Relaxed structures: Zn0.375Cd0.625Se/Hg0.125Zn0.5625Cd0.1875Mg0.125Se on InP(001)

Each layer is strained to the substrate's lattice, and an alloy is one quasirandom cell.

Bulk Hg0.125Zn0.5625Cd0.1875Mg0.125Se, strained in its (001) plane (3 Cd, 2 Hg, 2 Mg, 16 Se and 9 Zn atoms), relaxed in r2SCAN+rVV10:
32
Lattice="8.3226 0 0 0 8.3226 0 0 0 11.5203" pbc="T T T"
Hg 0.028 8.274 0.638
Zn 0.023 4.199 0.657
Zn 4.136 4.196 0.662
Cd 4.119 8.282 0.661
Se 6.238 4.116 1.976
Se 2.084 4.308 2.054
Se 6.223 0.046 2.22
Se 2.083 8.2 2.307
Mg 6.237 2.144 3.634
Hg 2.095 2.176 3.648
Cd 6.227 6.169 3.646
Zn 2.096 6.174 3.66
Se 0.116 6.164 5.095
Se 4.228 2.088 5.244
Se 8.253 2.147 5.2
Se 4.046 6.227 5.151
Zn 0.03 4.189 6.533
Zn 4.127 4.187 6.535
Mg 0.055 8.284 6.544
Zn 4.131 8.293 6.543
Se 6.238 4.281 7.805
Se 2.08 4.159 7.911
Se 6.189 8.208 7.9
Se 2.153 0.005 8.025
Zn 2.101 2.127 9.314
Cd 6.223 2.12 9.316
Zn 2.102 6.202 9.308
Zn 6.216 6.205 9.304
Se 8.317 6.117 10.625
Se 4.162 6.128 10.669
Se 0.118 2.201 10.751
Se 4.041 2.19 10.789

A superlattice of the two layers (20 Cd, 4 Hg, 3 Mg, 48 Se and 21 Zn atoms), relaxed in r2SCAN:
96
Lattice="8.3226 0 0 0 8.3226 0 0 0 35.3149" pbc="T T T"
Zn 0.022 0.041 0.824
Cd 4.158 0.03 0.844
Cd 0.01 4.129 0.899
Cd 4.154 4.125 0.921
Se 1.966 0.126 2.314
Se 6.372 0.099 2.297
Se 2.076 4.039 2.504
Se 6.248 4.049 2.494
Cd 2.029 6.302 3.83
Cd 6.29 6.297 3.843
Zn 2.039 2.026 3.873
Zn 6.283 2.017 3.851
Se 4.165 1.942 5.156
Se 8.316 2.064 5.288
Se 4.156 6.34 5.348
Se 0.001 6.23 5.479
Zn 4.155 0.03 6.69
Zn 8.315 0.031 6.704
Cd 4.157 4.088 6.71
Zn 8.315 4.103 6.72
Se 2.075 0.016 8.02
Se 6.235 0.015 8.019
Se 1.956 4.159 8.171
Se 6.355 4.16 8.173
Cd 2.021 2.029 9.694
Cd 6.291 2.029 9.693
Cd 2.022 6.31 9.706
Cd 6.287 6.31 9.705
Se 4.157 2.055 11.194
Se 4.156 6.281 11.255
Se 8.316 1.938 11.354
Se 8.314 6.406 11.412
Cd 4.161 4.138 12.765
Cd 8.314 4.149 12.767
Cd 4.157 0.043 12.874
Zn 8.31 0.049 12.901
Se 2.079 4.065 14.348
Se 1.971 0.124 14.363
Se 6.337 0.137 14.375
Se 6.235 4.051 14.359
Zn 2.063 2.118 15.811
Cd 2.062 6.245 15.802
Cd 6.251 6.244 15.788
Zn 6.254 2.118 15.852
Se 0.015 2.219 17.203
Se 4.141 2.175 17.169
Se 8.312 6.129 17.391
Se 4.163 6.159 17.359
Hg 0.017 0.07 18.747
Zn 4.148 4.126 18.696
Cd 4.146 0.06 18.751
Zn 0.004 4.129 18.772
Se 6.215 4.061 20.066
Se 2.101 4.232 20.107
Se 6.223 0.073 20.334
Se 2.096 8.216 20.367
Zn 2.105 6.154 21.674
Cd 6.225 6.152 21.68
Mg 6.224 2.148 21.753
Hg 2.109 2.158 21.757
Se 0.125 6.151 23.117
Se 4.044 6.213 23.185
Se 4.23 2.07 23.34
Se 8.255 2.134 23.274
Zn 0.038 4.19 24.57
Zn 4.128 4.187 24.583
Mg 0.046 8.262 24.574
Zn 4.128 8.262 24.604
Se 6.244 4.276 25.836
Se 2.084 4.153 25.946
Se 6.193 8.194 25.939
Se 2.142 8.317 26.06
Zn 2.108 2.122 27.347
Cd 6.224 2.114 27.342
Zn 2.108 6.19 27.334
Zn 6.217 6.191 27.335
Se 0 6.104 28.624
Se 4.164 6.111 28.689
Se 0.122 2.2 28.767
Se 4.045 2.198 28.826
Hg 0.041 8.257 30.139
Zn 0.031 4.204 30.176
Zn 4.135 4.204 30.228
Cd 4.123 8.269 30.181
Se 6.268 4.147 31.509
Se 2.057 4.353 31.605
Se 6.239 0.029 31.704
Se 2.083 8.18 31.81
Mg 6.287 2.133 33.081
Hg 2.055 2.171 33.099
Zn 2.05 6.216 33.24
Cd 6.279 6.196 33.187
Se 4.252 2.116 34.572
Se 4.064 6.203 34.632
Se 8.254 2 34.682
Se 0.1 6.321 34.742
